Relaxed structures from a DFT study of these cases:
- the reaction benzotriazole → C6H4N3* + H* (by N-H scission) on bare Ru(0001)
- the reaction benzotriazole → C6H4N3* + H* (by C-H scission) on bare Ru(0001)
- benzotriazole adsorbed on bare Ru(0001)
- the reaction benzotriazole → C6H5N3* (with its ring open) on bare Ru(0001)

They can include metastable forms and reference structures, such as a clean host or a free molecule. Learned potentials proposed many of the starting structures, and made any amorphous part.

A slab (C6H5N3Ru64), relaxed in r2SCAN+rVV10 with the first 32 atoms held:
78
Lattice="10.788 0 0 -5.394 9.3427 0 0 0 27.5" pbc="T T F"
Ru 0 1.557 6
Ru 2.697 1.557 6
Ru 5.394 1.557 6
Ru 8.091 1.557 6
Ru -1.348 3.893 6
Ru 1.348 3.893 6
Ru 4.045 3.893 6
Ru 6.743 3.893 6
Ru -2.697 6.228 6
Ru 0 6.228 6
Ru 2.697 6.228 6
Ru 5.394 6.228 6
Ru -4.045 8.564 6
Ru -1.348 8.564 6
Ru 1.348 8.564 6
Ru 4.045 8.564 6
Ru 1.348 0.779 8.126
Ru 4.045 0.779 8.126
Ru 6.743 0.779 8.126
Ru 9.44 0.779 8.126
Ru 0 3.114 8.126
Ru 2.697 3.114 8.126
Ru 5.394 3.114 8.126
Ru 8.091 3.114 8.126
Ru -1.348 5.45 8.126
Ru 1.348 5.45 8.126
Ru 4.045 5.45 8.126
Ru 6.743 5.45 8.126
Ru -2.697 7.786 8.126
Ru 0 7.786 8.126
Ru 2.697 7.786 8.126
Ru 5.394 7.786 8.126
Ru 5.394 1.565 10.244
Ru 1.35 3.904 10.245
Ru 4.043 3.891 10.249
Ru 6.742 3.856 10.234
Ru -2.677 6.24 10.212
Ru 0.009 6.241 10.239
Ru 2.686 6.244 10.244
Ru 5.37 6.247 10.222
Ru -0.001 1.561 10.256
Ru 2.698 1.559 10.264
Ru 8.088 1.569 10.271
Ru -1.351 3.888 10.26
Ru -4.045 8.566 10.274
Ru -1.351 8.57 10.264
Ru 1.347 8.579 10.273
Ru 4.048 8.575 10.252
Ru 6.703 5.44 12.204
Ru 1.347 0.812 12.31
Ru 4.043 0.798 12.306
Ru 6.737 0.786 12.305
Ru 9.435 0.802 12.303
Ru 0.037 3.095 12.3
Ru 2.674 3.09 12.298
Ru -1.305 5.461 12.304
Ru 1.323 5.459 12.282
Ru -2.668 7.771 12.346
Ru 0.035 7.819 12.296
Ru 2.656 7.817 12.296
Ru 5.391 7.783 12.347
Ru 5.35 3.138 12.375
Ru 8.149 3.106 12.405
Ru 3.978 5.476 12.357
N 7.981 4.487 14.193
C 6.68 4.933 14.333
N -1.935 5.533 14.315
C 5.492 4.085 14.386
C 6.671 6.351 14.371
N -2.762 6.781 14.383
C 4.269 4.892 14.506
C 4.263 6.314 14.498
C 5.475 7.15 14.456
H 3.356 6.805 14.837
H 3.383 4.389 14.877
H 5.563 3.199 15.019
H 5.482 8.057 15.055
H -2.456 7.344 15.174

A slab (C6H5N3Ru64), relaxed in r2SCAN+rVV10 with the first 32 atoms held:
78
Lattice="10.788 0 0 -5.394 9.3427 0 0 0 27.5" pbc="T T F"
Ru 0 1.557 6
Ru 2.697 1.557 6
Ru 5.394 1.557 6
Ru 8.091 1.557 6
Ru -1.348 3.893 6
Ru 1.348 3.893 6
Ru 4.045 3.893 6
Ru 6.743 3.893 6
Ru -2.697 6.228 6
Ru 0 6.228 6
Ru 2.697 6.228 6
Ru 5.394 6.228 6
Ru -4.045 8.564 6
Ru -1.348 8.564 6
Ru 1.348 8.564 6
Ru 4.045 8.564 6
Ru 1.348 0.779 8.126
Ru 4.045 0.779 8.126
Ru 6.743 0.779 8.126
Ru 9.44 0.779 8.126
Ru 0 3.114 8.126
Ru 2.697 3.114 8.126
Ru 5.394 3.114 8.126
Ru 8.091 3.114 8.126
Ru -1.348 5.45 8.126
Ru 1.348 5.45 8.126
Ru 4.045 5.45 8.126
Ru 6.743 5.45 8.126
Ru -2.697 7.786 8.126
Ru 0 7.786 8.126
Ru 2.697 7.786 8.126
Ru 5.394 7.786 8.126
Ru 8.089 1.552 10.241
Ru -4.049 8.566 10.25
Ru -1.347 8.567 10.249
Ru 1.34 8.568 10.244
Ru 4.05 8.57 10.248
Ru 0.008 1.557 10.253
Ru 2.695 1.557 10.26
Ru 5.381 1.559 10.253
Ru -1.349 3.892 10.251
Ru 1.343 3.898 10.254
Ru 4.047 3.896 10.254
Ru 6.741 3.891 10.251
Ru -2.699 6.232 10.253
Ru -0.003 6.233 10.255
Ru 2.694 6.227 10.257
Ru 5.391 6.234 10.254
Ru 1.366 0.78 12.302
Ru 4.023 0.779 12.305
Ru 0.014 3.134 12.297
Ru 2.693 3.116 12.306
Ru 5.376 3.135 12.297
Ru 8.087 3.157 12.278
Ru -1.352 5.455 12.302
Ru 1.341 5.453 12.306
Ru 4.046 5.455 12.303
Ru 6.736 5.457 12.304
Ru 2.695 7.74 12.282
Ru -2.7 7.791 12.308
Ru -0.011 7.773 12.304
Ru 5.4 7.771 12.303
Ru 6.723 0.782 12.375
Ru 9.448 0.785 12.363
N 7.434 0.924 14.285
N 8.757 0.947 14.33
N 6.956 1.218 15.509
H 0.514 1.347 15.517
H 5.957 1.315 15.611
C 9.15 1.289 15.594
C -0.369 1.481 16.131
C 7.986 1.479 16.366
C -0.311 1.868 17.458
C 8.046 1.861 17.7
H 0.654 2.04 17.918
C 9.315 2.052 18.226
H 7.154 2.014 18.293
H 9.413 2.361 19.259

A slab (C6H5N3Ru64), relaxed in r2SCAN+rVV10 with the first 32 atoms held:
78
Lattice="10.788 0 0 -5.394 9.3427 0 0 0 27.5" pbc="T T F"
Ru 0 1.557 6
Ru 2.697 1.557 6
Ru 5.394 1.557 6
Ru 8.091 1.557 6
Ru -1.348 3.893 6
Ru 1.348 3.893 6
Ru 4.045 3.893 6
Ru 6.743 3.893 6
Ru -2.697 6.228 6
Ru 0 6.228 6
Ru 2.697 6.228 6
Ru 5.394 6.228 6
Ru -4.045 8.564 6
Ru -1.348 8.564 6
Ru 1.348 8.564 6
Ru 4.045 8.564 6
Ru 1.348 0.779 8.126
Ru 4.045 0.779 8.126
Ru 6.743 0.779 8.126
Ru 9.44 0.779 8.126
Ru 0 3.114 8.126
Ru 2.697 3.114 8.126
Ru 5.394 3.114 8.126
Ru 8.091 3.114 8.126
Ru -1.348 5.45 8.126
Ru 1.348 5.45 8.126
Ru 4.045 5.45 8.126
Ru 6.743 5.45 8.126
Ru -2.697 7.786 8.126
Ru 0 7.786 8.126
Ru 2.697 7.786 8.126
Ru 5.394 7.786 8.126
Ru 5.397 1.563 10.236
Ru 1.347 3.903 10.248
Ru 4.041 3.893 10.246
Ru 6.742 3.859 10.236
Ru -2.679 6.239 10.217
Ru 2.688 6.243 10.249
Ru 5.371 6.251 10.232
Ru -0.005 1.564 10.255
Ru 2.698 1.563 10.262
Ru 8.091 1.559 10.265
Ru -1.354 3.892 10.265
Ru 0.005 6.236 10.25
Ru -4.057 8.564 10.264
Ru -1.348 8.566 10.257
Ru 1.344 8.576 10.271
Ru 4.054 8.572 10.255
Ru 6.72 5.435 12.207
Ru 1.348 0.804 12.307
Ru 4.042 0.785 12.3
Ru 6.736 0.779 12.302
Ru 9.442 0.79 12.307
Ru 0.032 3.103 12.303
Ru 2.673 3.091 12.295
Ru -1.321 5.464 12.332
Ru 1.325 5.46 12.288
Ru -2.671 7.829 12.276
Ru 0.021 7.812 12.301
Ru 2.658 7.819 12.295
Ru 5.351 3.139 12.355
Ru 8.145 3.094 12.393
Ru 3.991 5.477 12.359
Ru 5.426 7.776 12.387
N 7.954 4.326 14.201
C 6.666 4.818 14.347
C 5.441 4.027 14.366
N -1.948 5.312 14.447
C 4.261 4.899 14.494
C 4.341 6.32 14.509
C 5.598 7.088 14.525
C 6.754 6.22 14.563
N -2.705 6.434 14.801
H 3.455 6.857 14.835
H -2.211 7.326 14.787
H 3.35 4.445 14.868
H 5.462 3.137 14.998
H 5.613 8.001 15.113

A slab (C6H5N3Ru64), relaxed in r2SCAN+rVV10 with the first 32 atoms held:
78
Lattice="10.788 0 0 -5.394 9.3427 0 0 0 27.5" pbc="T T F"
Ru 0 1.557 6
Ru 2.697 1.557 6
Ru 5.394 1.557 6
Ru 8.091 1.557 6
Ru -1.348 3.893 6
Ru 1.348 3.893 6
Ru 4.045 3.893 6
Ru 6.743 3.893 6
Ru -2.697 6.228 6
Ru 0 6.228 6
Ru 2.697 6.228 6
Ru 5.394 6.228 6
Ru -4.045 8.564 6
Ru -1.348 8.564 6
Ru 1.348 8.564 6
Ru 4.045 8.564 6
Ru 1.348 0.779 8.126
Ru 4.045 0.779 8.126
Ru 6.743 0.779 8.126
Ru 9.44 0.779 8.126
Ru 0 3.114 8.126
Ru 2.697 3.114 8.126
Ru 5.394 3.114 8.126
Ru 8.091 3.114 8.126
Ru -1.348 5.45 8.126
Ru 1.348 5.45 8.126
Ru 4.045 5.45 8.126
Ru 6.743 5.45 8.126
Ru -2.697 7.786 8.126
Ru 0 7.786 8.126
Ru 2.697 7.786 8.126
Ru 5.394 7.786 8.126
Ru 2.702 1.562 10.241
Ru 5.391 1.551 10.248
Ru 4.039 3.898 10.243
Ru 2.695 6.227 10.249
Ru 1.345 8.566 10.25
Ru 0 1.559 10.252
Ru 8.086 1.556 10.254
Ru -1.351 3.89 10.254
Ru 1.341 3.903 10.254
Ru 6.742 3.896 10.257
Ru -2.704 6.23 10.254
Ru -0.001 6.23 10.26
Ru 5.389 6.229 10.255
Ru -4.046 8.565 10.251
Ru -1.344 8.558 10.253
Ru 4.041 8.565 10.253
Ru 1.31 0.76 12.277
Ru 6.756 0.78 12.302
Ru 9.431 0.78 12.305
Ru -0.029 3.121 12.296
Ru 5.431 3.138 12.283
Ru 8.088 3.113 12.304
Ru -1.351 5.451 12.306
Ru 1.334 5.47 12.305
Ru 4.051 5.466 12.303
Ru 6.735 5.455 12.306
Ru -2.708 7.763 12.296
Ru 0.008 7.772 12.302
Ru 2.691 7.786 12.308
Ru 5.388 7.786 12.302
Ru 4.042 0.767 12.367
Ru 2.685 3.13 12.375
N 3.51 1.263 14.33
N 2.879 2.427 14.283
N 2.312 2.659 15.482
H -1.078 8.142 15.489
C 3.32 0.709 15.567
H 1.704 3.461 15.563
C -1.664 8.828 16.089
C 2.533 1.604 16.319
C -2.065 8.542 17.382
C 2.134 1.317 17.619
H -1.78 7.598 17.827
C 2.55 0.098 18.131
H 1.523 1.999 18.193
H -3.14 9.168 19.136

A slab (C6H5N3Ru64), relaxed in r2SCAN+rVV10 with the first 32 atoms held:
78
Lattice="10.788 0 0 -5.394 9.3427 0 0 0 27.5" pbc="T T F"
Ru 0 1.557 6
Ru 2.697 1.557 6
Ru 5.394 1.557 6
Ru 8.091 1.557 6
Ru -1.348 3.893 6
Ru 1.348 3.893 6
Ru 4.045 3.893 6
Ru 6.743 3.893 6
Ru -2.697 6.228 6
Ru 0 6.228 6
Ru 2.697 6.228 6
Ru 5.394 6.228 6
Ru -4.045 8.564 6
Ru -1.348 8.564 6
Ru 1.348 8.564 6
Ru 4.045 8.564 6
Ru 1.348 0.779 8.126
Ru 4.045 0.779 8.126
Ru 6.743 0.779 8.126
Ru 9.44 0.779 8.126
Ru 0 3.114 8.126
Ru 2.697 3.114 8.126
Ru 5.394 3.114 8.126
Ru 8.091 3.114 8.126
Ru -1.348 5.45 8.126
Ru 1.348 5.45 8.126
Ru 4.045 5.45 8.126
Ru 6.743 5.45 8.126
Ru -2.697 7.786 8.126
Ru 0 7.786 8.126
Ru 2.697 7.786 8.126
Ru 5.394 7.786 8.126
Ru 2.7 1.541 10.214
Ru 1.323 3.903 10.23
Ru 4.07 3.906 10.231
Ru 2.701 6.23 10.25
Ru -1.347 8.556 10.248
Ru 1.344 8.561 10.241
Ru -0.004 1.562 10.274
Ru 5.391 1.556 10.256
Ru 8.089 1.558 10.256
Ru -1.349 3.889 10.257
Ru 6.734 3.884 10.278
Ru -2.701 6.217 10.276
Ru 0.001 6.223 10.256
Ru 5.395 6.229 10.26
Ru -4.045 8.561 10.255
Ru 4.044 8.572 10.259
Ru 2.712 3.147 12.205
Ru 1.364 0.737 12.328
Ru 4.042 0.739 12.335
Ru 6.762 0.769 12.301
Ru 9.397 0.754 12.304
Ru 8.056 3.102 12.299
Ru 6.729 5.449 12.308
Ru -1.379 5.463 12.314
Ru 4.071 5.515 12.31
Ru -2.697 7.739 12.291
Ru -0.004 7.805 12.289
Ru 2.696 7.83 12.294
Ru 5.385 7.787 12.298
Ru -0.049 3.104 12.399
Ru 5.399 3.112 12.361
Ru 1.362 5.494 12.372
N 3.824 2.57 14.231
C 2.672 3.331 14.332
C 2.536 4.774 14.337
N 2.02 1.157 14.387
N 3.521 1.247 14.351
C 1.533 2.478 14.398
C 0.069 4.397 14.514
C 1.204 5.288 14.527
C 0.202 2.964 14.562
H 3.388 5.371 14.67
H -0.887 4.815 14.822
H -0.576 2.346 14.991
H 1.074 6.274 14.956
H 1.722 0.514 15.114

A slab (C6H5N3Ru64), relaxed in r2SCAN+rVV10 with the first 32 atoms held:
78
Lattice="10.788 0 0 -5.394 9.3427 0 0 0 27.5" pbc="T T F"
Ru 0 1.557 6
Ru 2.697 1.557 6
Ru 5.394 1.557 6
Ru 8.091 1.557 6
Ru -1.348 3.893 6
Ru 1.348 3.893 6
Ru 4.045 3.893 6
Ru 6.743 3.893 6
Ru -2.697 6.228 6
Ru 0 6.228 6
Ru 2.697 6.228 6
Ru 5.394 6.228 6
Ru -4.045 8.564 6
Ru -1.348 8.564 6
Ru 1.348 8.564 6
Ru 4.045 8.564 6
Ru 1.348 0.779 8.126
Ru 4.045 0.779 8.126
Ru 6.743 0.779 8.126
Ru 9.44 0.779 8.126
Ru 0 3.114 8.126
Ru 2.697 3.114 8.126
Ru 5.394 3.114 8.126
Ru 8.091 3.114 8.126
Ru -1.348 5.45 8.126
Ru 1.348 5.45 8.126
Ru 4.045 5.45 8.126
Ru 6.743 5.45 8.126
Ru -2.697 7.786 8.126
Ru 0 7.786 8.126
Ru 2.697 7.786 8.126
Ru 5.394 7.786 8.126
Ru -0.013 1.554 10.247
Ru -1.357 3.886 10.243
Ru -2.698 6.23 10.245
Ru 2.696 6.225 10.247
Ru 5.392 6.22 10.234
Ru -4.036 8.575 10.22
Ru 1.353 8.571 10.246
Ru 4.041 8.572 10.245
Ru 2.694 1.56 10.262
Ru 5.394 1.566 10.283
Ru 8.095 1.563 10.255
Ru 1.345 3.896 10.253
Ru 4.048 3.892 10.252
Ru 6.749 3.898 10.267
Ru 0.001 6.226 10.254
Ru -1.341 8.57 10.253
Ru 1.366 0.789 12.28
Ru 4.041 0.771 12.302
Ru 6.722 0.803 12.292
Ru -0.014 3.13 12.296
Ru 2.664 3.075 12.285
Ru 5.385 3.095 12.325
Ru 8.11 3.123 12.308
Ru -1.352 5.443 12.295
Ru 1.285 5.428 12.291
Ru 6.773 5.481 12.342
Ru -2.638 7.8 12.274
Ru -0.023 7.785 12.287
Ru 2.66 7.785 12.317
Ru 5.437 7.822 12.316
Ru 9.427 0.778 12.446
Ru 3.987 5.367 12.378
N 4.919 4.892 14.321
C 5.313 7.18 14.344
N 6.003 5.908 14.374
C 3.905 6.889 14.398
C 5.786 8.521 14.425
N 3.706 5.52 14.462
C 2.906 7.907 14.485
C 10.175 0.244 14.552
C 3.394 9.282 14.56
H -3.984 8.733 14.739
H 8.106 0.68 14.961
H -0.282 1.182 14.982
H 1.961 7.66 14.955
H 6.581 5.721 15.193

A slab (C6H5N3Ru64), relaxed in r2SCAN+rVV10 with the first 32 atoms held:
78
Lattice="10.788 0 0 -5.394 9.3427 0 0 0 27.5" pbc="T T F"
Ru 0 1.557 6
Ru 2.697 1.557 6
Ru 5.394 1.557 6
Ru 8.091 1.557 6
Ru -1.348 3.893 6
Ru 1.348 3.893 6
Ru 4.045 3.893 6
Ru 6.743 3.893 6
Ru -2.697 6.228 6
Ru 0 6.228 6
Ru 2.697 6.228 6
Ru 5.394 6.228 6
Ru -4.045 8.564 6
Ru -1.348 8.564 6
Ru 1.348 8.564 6
Ru 4.045 8.564 6
Ru 1.348 0.779 8.126
Ru 4.045 0.779 8.126
Ru 6.743 0.779 8.126
Ru 9.44 0.779 8.126
Ru 0 3.114 8.126
Ru 2.697 3.114 8.126
Ru 5.394 3.114 8.126
Ru 8.091 3.114 8.126
Ru -1.348 5.45 8.126
Ru 1.348 5.45 8.126
Ru 4.045 5.45 8.126
Ru 6.743 5.45 8.126
Ru -2.697 7.786 8.126
Ru 0 7.786 8.126
Ru 2.697 7.786 8.126
Ru 5.394 7.786 8.126
Ru 8.091 1.547 10.242
Ru -1.327 3.904 10.218
Ru 4.038 3.887 10.248
Ru 6.738 3.865 10.238
Ru -2.664 6.238 10.238
Ru 5.365 6.244 10.213
Ru 0.006 1.572 10.266
Ru 2.702 1.563 10.25
Ru 5.394 1.56 10.259
Ru 1.343 3.889 10.259
Ru -0.007 6.221 10.268
Ru 2.705 6.238 10.25
Ru -4.041 8.574 10.271
Ru -1.356 8.573 10.258
Ru 1.349 8.57 10.262
Ru 4.045 8.56 10.253
Ru 6.721 5.48 12.241
Ru 9.442 0.724 12.289
Ru 1.354 0.819 12.308
Ru 4.032 0.782 12.302
Ru 6.752 0.752 12.293
Ru 2.651 3.103 12.302
Ru 8.071 3.06 12.293
Ru 1.375 5.481 12.292
Ru 4.033 5.456 12.346
Ru 0.038 7.809 12.293
Ru 2.674 7.809 12.297
Ru 5.39 7.824 12.313
Ru 0.056 3.083 12.406
Ru 5.388 3.1 12.404
Ru -2.663 7.795 12.355
Ru -1.347 5.576 12.469
N -1.344 3.934 13.583
N -2.406 6.512 14.067
N 8.405 3.456 14.34
C 7.255 4.252 14.342
C 7.22 5.704 14.279
C 5.905 6.315 14.252
C 6.017 3.488 14.535
C 4.675 5.573 14.465
H 5.888 7.401 14.452
C 4.767 4.148 14.596
H 3.85 6.085 14.949
H -1.879 6.757 14.901
H 6.132 2.5 14.966
H 3.909 3.605 14.974

A slab (C6H5N3Ru64), relaxed in r2SCAN+rVV10 with the first 32 atoms held:
78
Lattice="10.788 0 0 -5.394 9.3427 0 0 0 27.5" pbc="T T F"
Ru 0 1.557 6
Ru 2.697 1.557 6
Ru 5.394 1.557 6
Ru 8.091 1.557 6
Ru -1.348 3.893 6
Ru 1.348 3.893 6
Ru 4.045 3.893 6
Ru 6.743 3.893 6
Ru -2.697 6.228 6
Ru 0 6.228 6
Ru 2.697 6.228 6
Ru 5.394 6.228 6
Ru -4.045 8.564 6
Ru -1.348 8.564 6
Ru 1.348 8.564 6
Ru 4.045 8.564 6
Ru 1.348 0.779 8.126
Ru 4.045 0.779 8.126
Ru 6.743 0.779 8.126
Ru 9.44 0.779 8.126
Ru 0 3.114 8.126
Ru 2.697 3.114 8.126
Ru 5.394 3.114 8.126
Ru 8.091 3.114 8.126
Ru -1.348 5.45 8.126
Ru 1.348 5.45 8.126
Ru 4.045 5.45 8.126
Ru 6.743 5.45 8.126
Ru -2.697 7.786 8.126
Ru 0 7.786 8.126
Ru 2.697 7.786 8.126
Ru 5.394 7.786 8.126
Ru 5.396 1.549 10.216
Ru -0.007 1.571 10.249
Ru 1.345 3.904 10.248
Ru 6.736 3.868 10.242
Ru -2.685 6.239 10.237
Ru 5.381 6.244 10.244
Ru 2.7 1.565 10.258
Ru 8.087 1.552 10.252
Ru -1.353 3.893 10.258
Ru 4.052 3.895 10.258
Ru 0.002 6.235 10.258
Ru 2.693 6.238 10.258
Ru -4.048 8.565 10.259
Ru -1.358 8.566 10.257
Ru 1.349 8.572 10.261
Ru 4.05 8.57 10.254
Ru 6.726 5.473 12.249
Ru 1.325 0.803 12.323
Ru 4.064 0.798 12.318
Ru 6.733 0.788 12.296
Ru 9.44 0.781 12.297
Ru 0.036 3.112 12.299
Ru 2.656 3.108 12.292
Ru -1.317 5.479 12.343
Ru 1.343 5.462 12.292
Ru 4.027 5.478 12.35
Ru -2.697 7.818 12.309
Ru 0.018 7.807 12.298
Ru 2.677 7.821 12.299
Ru 5.383 7.831 12.305
Ru 5.341 3.11 12.372
Ru 8.123 3.095 12.353
H 2.704 0.001 13.39
C 5.421 4.335 14.017
N 7.944 4.291 14.065
C 6.709 4.838 14.398
N -1.862 5.087 14.523
C 4.351 5.097 14.618
H 3.367 4.649 14.721
C 6.949 6.012 15.15
N -2.494 6.095 15.231
C 4.608 6.291 15.354
H -1.93 6.892 15.488
C 5.875 6.788 15.613
H 3.75 6.84 15.728
H 6.024 7.721 16.14

A slab (C6H5N3Ru64), relaxed in r2SCAN+rVV10 with the first 32 atoms held:
78
Lattice="10.788 0 0 -5.394 9.3427 0 0 0 27.5" pbc="T T F"
Ru 0 1.557 6
Ru 2.697 1.557 6
Ru 5.394 1.557 6
Ru 8.091 1.557 6
Ru -1.348 3.893 6
Ru 1.348 3.893 6
Ru 4.045 3.893 6
Ru 6.743 3.893 6
Ru -2.697 6.228 6
Ru 0 6.228 6
Ru 2.697 6.228 6
Ru 5.394 6.228 6
Ru -4.045 8.564 6
Ru -1.348 8.564 6
Ru 1.348 8.564 6
Ru 4.045 8.564 6
Ru 1.348 0.779 8.126
Ru 4.045 0.779 8.126
Ru 6.743 0.779 8.126
Ru 9.44 0.779 8.126
Ru 0 3.114 8.126
Ru 2.697 3.114 8.126
Ru 5.394 3.114 8.126
Ru 8.091 3.114 8.126
Ru -1.348 5.45 8.126
Ru 1.348 5.45 8.126
Ru 4.045 5.45 8.126
Ru 6.743 5.45 8.126
Ru -2.697 7.786 8.126
Ru 0 7.786 8.126
Ru 2.697 7.786 8.126
Ru 5.394 7.786 8.126
Ru 2.688 1.553 10.242
Ru 5.359 1.571 10.219
Ru 8.126 1.584 10.233
Ru 4.028 3.894 10.244
Ru 6.744 3.898 10.246
Ru 2.696 6.217 10.235
Ru 5.387 6.225 10.249
Ru 1.34 8.535 10.218
Ru -0.005 1.55 10.263
Ru -1.356 3.892 10.252
Ru 1.335 3.89 10.281
Ru -2.699 6.231 10.259
Ru -0.004 6.231 10.27
Ru -4.048 8.567 10.26
Ru -1.351 8.564 10.276
Ru 4.05 8.568 10.258
Ru 6.745 0.823 12.171
Ru 1.342 0.774 12.303
Ru 4.049 0.778 12.347
Ru 0.001 3.098 12.323
Ru 2.665 3.126 12.294
Ru 5.35 3.158 12.345
Ru 1.361 5.406 12.316
Ru -1.376 5.455 12.323
Ru 4.026 5.463 12.28
Ru 6.756 5.48 12.296
Ru -2.721 7.774 12.309
Ru 2.708 7.757 12.289
Ru 5.429 7.767 12.301
Ru 9.462 0.735 12.384
Ru 8.04 3.132 12.367
Ru 0.026 7.78 12.365
H 0 4.664 13.392
N 8.222 0.206 14.243
N 2.28 8.297 14.282
C 5.981 0.359 14.424
C 4.667 0.979 14.445
C 7.192 1.106 14.368
C 7.296 2.56 14.397
N 0.903 8.373 14.364
C 4.753 2.444 14.498
C 5.968 3.183 14.505
H 3.861 2.97 14.828
H 5.929 4.202 14.877
H 3.89 0.505 15.039
H 8.089 2.985 15.013
